Relaxed structures: Fm-3m LiCl(100) on P-1 Ca2V2O7(101)

4 cells of LiCl(100) on 1 of Ca2V2O7(101), with [01-1] along [010]; the film is strained by +1.4% and −4.8% in the plane and +1.4% along its normal. The learned potential PET-MAD placed the film on the substrate, for up to three pairs of terminations. DFT then relaxed up to 6 Å on each side of the interface, with the rest of the substrate held and the rest of the film rigid, and the same atoms of each slab alone.

The interface (16 Ca, 32 Cl, 32 Li, 56 O and 16 V atoms), relaxed in r2SCAN+rVV10:
152
Lattice="6.9153 0 0 -0.3245 7.2178 0 0 0 57.6" pbc="T T F"
O 3.728 1.116 6.765
Ca 5.85 1.218 7.529
O 1.129 1.813 7.787
V 2.56 0.858 7.937
O 1.918 6.483 8.187
O 5.548 6.729 8.89
O 5.535 2.959 8.96
O 3.378 1.235 9.552
Ca 0.791 3.172 9.77
O 3.06 3.957 9.813
V 4.203 2.744 9.994
V 6.239 6.677 10.406
O 0.404 5.375 10.546
Ca 2.722 6.163 10.494
O 0.493 0.954 10.783
O 4.929 6.436 11.51
O 4.763 2.652 11.578
O 0.947 3.08 12.075
O 2.596 0.37 12.281
V 1.275 1.339 12.63
O 2.957 4.828 12.591
Ca 5.305 4.503 12.863
Ca 4.665 0.888 13.201
V 1.782 4.042 13.437
O 0.077 0.565 13.47
O 0.448 5.014 13.763
O 2.114 2.294 13.988
O 5.176 2.798 14.518
O 4.694 6.179 14.604
O 2.569 4.405 15.265
Ca -0.027 6.465 15.486
O 2.287 7.167 15.538
V 3.383 5.882 15.696
V 5.782 2.761 16.11
O -0.038 1.477 16.268
Ca 2.276 2.178 16.32
O 6.596 4.239 16.541
O 4.471 2.465 17.202
O 3.988 5.846 17.288
O 0.135 6.349 17.818
O 1.801 3.63 18.043
O 2.496 0.86 18.336
V 0.468 4.602 18.369
Ca 4.824 0.537 18.605
Ca 3.86 4.141 18.943
V 1.3 0.076 19.18
O 6.187 3.818 19.212
O -0.033 1.048 19.506
O 1.308 5.546 19.73
O 4.213 2.213 20.347
O 4.371 6.051 20.26
O 2.087 0.44 21.008
Ca 6.407 2.5 21.228
O 1.806 3.201 21.281
V 2.901 1.917 21.439
V 4.976 6.014 21.852
O 6.072 4.729 22.01
Ca 1.47 5.431 22.063
O 6.114 0.273 22.283
O 3.665 5.717 22.945
O 3.507 1.88 23.031
O 6.569 2.384 23.561
O 0.995 6.882 23.785
V -0.014 0.637 24.111
O 1.691 4.113 24.079
Ca 4.018 3.79 24.348
Ca 3.387 0.127 24.649
V 0.49 3.343 24.918
O 5.402 7.065 24.956
O 6.08 4.317 25.241
O 0.81 1.595 25.475
O 3.906 1.998 25.957
O 3.437 5.442 26.044
O 1.266 3.71 26.752
Ca 5.642 5.746 27.015
O 1.055 6.509 27.039
V 2.128 5.19 27.155
V 4.468 1.931 27.544
O 5.606 0.71 27.748
Ca 0.987 1.489 27.765
O 5.347 3.443 27.917
O 3.146 1.771 28.592
O 2.807 5.075 28.67
O 6.416 5.407 29.357
V 6.095 3.811 29.54
O 0.592 2.856 29.724
Ca 2.747 3.436 30.168
O 4.928 3.479 30.719
Cl 2.907 1.594 32.568
Li 4.833 3.253 32.59
Cl 2.727 5.125 32.574
Cl 6.437 1.452 32.837
Li 4.493 6.862 32.823
Cl 6.296 5.157 32.913
Li 0.978 6.955 32.863
Li 1.037 3.313 33.067
Li 6.394 1.497 35.323
Cl 4.596 3.312 35.35
Cl 4.41 6.921 35.342
Li 2.975 1.528 35.353
Cl 1.164 3.311 35.416
Li 2.815 5.099 35.367
Li 6.236 5.14 35.351
Cl 1.02 6.937 35.377
Cl 2.96 1.511 37.94
Cl 6.418 1.511 37.94
Li 1.15 3.316 37.94
Li 4.608 3.316 37.94
Cl 2.798 5.12 37.94
Cl 6.255 5.12 37.94
Li 0.988 6.925 37.94
Li 4.446 6.925 37.94
Li 2.96 1.511 40.517
Li 6.418 1.511 40.517
Cl 1.15 3.316 40.517
Cl 4.608 3.316 40.517
Li 2.798 5.12 40.517
Li 6.255 5.12 40.517
Cl 0.988 6.925 40.517
Cl 4.446 6.925 40.517
Cl 2.96 1.511 43.094
Cl 6.418 1.511 43.094
Li 1.15 3.316 43.094
Li 4.608 3.316 43.094
Cl 2.798 5.12 43.094
Cl 6.255 5.12 43.094
Li 0.988 6.925 43.094
Li 4.446 6.925 43.094
Li 2.96 1.511 45.671
Li 6.418 1.511 45.671
Cl 1.15 3.316 45.671
Cl 4.608 3.316 45.671
Li 2.798 5.12 45.671
Li 6.255 5.12 45.671
Cl 0.988 6.925 45.671
Cl 4.446 6.925 45.671
Cl 2.961 1.509 48.218
Cl 6.419 1.509 48.218
Cl 2.799 5.118 48.218
Cl 6.256 5.118 48.218
Li 1.155 3.317 48.285
Li 4.613 3.317 48.285
Li 0.993 6.926 48.285
Li 4.451 6.926 48.285
Li 2.961 1.512 50.662
Li 6.419 1.512 50.662
Li 2.799 5.121 50.662
Li 6.256 5.121 50.662
Cl 1.153 3.312 50.849
Cl 4.611 3.312 50.849
Cl 0.991 6.921 50.849
Cl 4.449 6.921 50.849

The strained slab of Fm-3m LiCl(100) alone (32 Cl and 32 Li atoms), relaxed in r2SCAN+rVV10:
64
Lattice="6.9153 0 0 -0.3245 7.2178 0 0 0 32" pbc="T T F"
Cl 2.963 1.506 6.954
Cl 6.419 1.504 6.957
Cl 2.798 5.113 6.952
Cl 6.257 5.113 6.958
Li 1.146 3.316 7.153
Li 4.602 3.323 7.152
Li 0.98 6.929 7.153
Li 4.438 6.928 7.153
Li 2.955 1.511 9.504
Li 6.403 1.515 9.513
Li 2.798 5.123 9.505
Li 6.255 5.121 9.504
Cl 1.157 3.314 9.588
Cl 4.613 3.307 9.588
Cl 0.987 6.921 9.588
Cl 4.446 6.918 9.59
Cl 2.961 1.509 12.138
Cl 6.419 1.509 12.138
Li 1.151 3.314 12.138
Li 4.609 3.314 12.138
Cl 2.799 5.118 12.138
Cl 6.257 5.118 12.138
Li 0.989 6.923 12.138
Li 4.447 6.923 12.138
Li 2.961 1.509 14.715
Li 6.419 1.509 14.715
Cl 1.151 3.314 14.715
Cl 4.609 3.314 14.715
Li 2.799 5.118 14.715
Li 6.257 5.118 14.715
Cl 0.989 6.923 14.715
Cl 4.447 6.923 14.715
Cl 2.961 1.509 17.292
Cl 6.419 1.509 17.292
Li 1.151 3.314 17.292
Li 4.609 3.314 17.292
Cl 2.799 5.118 17.292
Cl 6.257 5.118 17.292
Li 0.989 6.923 17.292
Li 4.447 6.923 17.292
Li 2.961 1.509 19.869
Li 6.419 1.509 19.869
Cl 1.151 3.314 19.869
Cl 4.609 3.314 19.869
Li 2.799 5.118 19.869
Li 6.257 5.118 19.869
Cl 0.989 6.923 19.869
Cl 4.447 6.923 19.869
Cl 2.962 1.507 22.417
Cl 6.42 1.507 22.417
Cl 2.8 5.115 22.417
Cl 6.258 5.115 22.417
Li 1.156 3.315 22.484
Li 4.614 3.315 22.484
Li 0.994 6.924 22.484
Li 4.452 6.924 22.484
Li 2.962 1.51 24.861
Li 6.42 1.51 24.861
Li 2.8 5.119 24.861
Li 6.258 5.119 24.861
Cl 1.154 3.309 25.047
Cl 4.612 3.309 25.047
Cl 0.992 6.918 25.047
Cl 4.45 6.918 25.047
